Relaxed point defects in Fe2TaAl (Fm-3m)

Each is one defect in a periodic cell, named by the atoms that it adds and removes. Nearby atoms may have rearranged, and its site needn't be the most stable one. Unless it was free, the lattice is the bulk crystal's, which may come from another functional.

One Fe vacancy (Al16Fe31Ta16, net moment 0.9 μB), relaxed in r2SCAN:
63
Lattice="-5.8649 5.8649 -5.8649 5.8649 5.8649 -5.8649 5.8649 -5.8649 -5.8649" pbc="T T T"
Fe 4.405 4.405 -16.129
Al 5.866 2.942 -14.663
Al 2.942 5.866 -14.663
Fe 4.392 1.467 -13.189
Fe 1.467 4.392 -13.189
Fe 4.421 4.421 -13.218
Al 5.856 0.001 -11.729
Ta 2.874 0.058 -11.671
Ta 0.058 2.874 -11.671
Al 2.933 2.933 -11.731
Ta 5.868 2.935 -11.732
Al 0.001 5.856 -11.729
Ta 2.935 5.868 -11.732
Fe 4.392 -1.46 -10.263
Fe 4.422 1.466 -10.264
Fe 7.331 1.466 -10.264
Fe 10.24 1.466 -10.264
Fe -1.46 4.392 -10.263
Fe 1.466 4.422 -10.264
Fe 4.392 4.392 -10.264
Fe 1.466 7.331 -10.264
Fe 1.466 10.24 -10.264
Ta 0.058 0.058 -8.856
Ta 2.874 2.874 -8.856
Al 5.866 -2.933 -8.788
Al 2.933 -0.001 -8.796
Ta 5.868 -0.002 -8.795
Al -0.001 2.933 -8.796
Al 5.856 2.932 -8.798
Al -2.933 5.866 -8.788
Ta -0.002 5.868 -8.795
Al 2.932 5.856 -8.798
Ta 5.863 5.863 -8.801
Fe 4.377 4.377 -7.353
Fe 4.405 -4.4 -7.324
Fe 1.467 -1.46 -7.338
Fe 4.421 -1.488 -7.309
Fe -1.46 1.467 -7.338
Fe 1.466 1.466 -7.307
Fe 4.392 1.465 -7.338
Fe 7.331 1.466 -7.331
Fe -4.4 4.405 -7.324
Fe -1.488 4.421 -7.309
Fe 1.465 4.392 -7.338
Fe 1.466 7.331 -7.331
Al 2.942 -2.933 -5.864
Al 0.001 0.001 -5.874
Ta 2.935 -0.002 -5.862
Al -2.933 2.942 -5.864
Ta -0.002 2.935 -5.862
Al 2.932 2.932 -5.874
Ta 5.863 2.929 -5.867
Ta 2.929 5.863 -5.867
Al 5.864 5.864 -5.866
Fe 1.466 -1.466 -4.399
Fe -1.466 1.466 -4.399
Fe 1.466 1.466 -4.399
Fe 4.399 1.466 -4.399
Fe 1.466 4.399 -4.399
Ta 2.929 -2.93 -2.93
Ta -2.93 2.929 -2.93
Ta 2.935 2.935 -2.936
Fe 1.466 1.466 -1.49
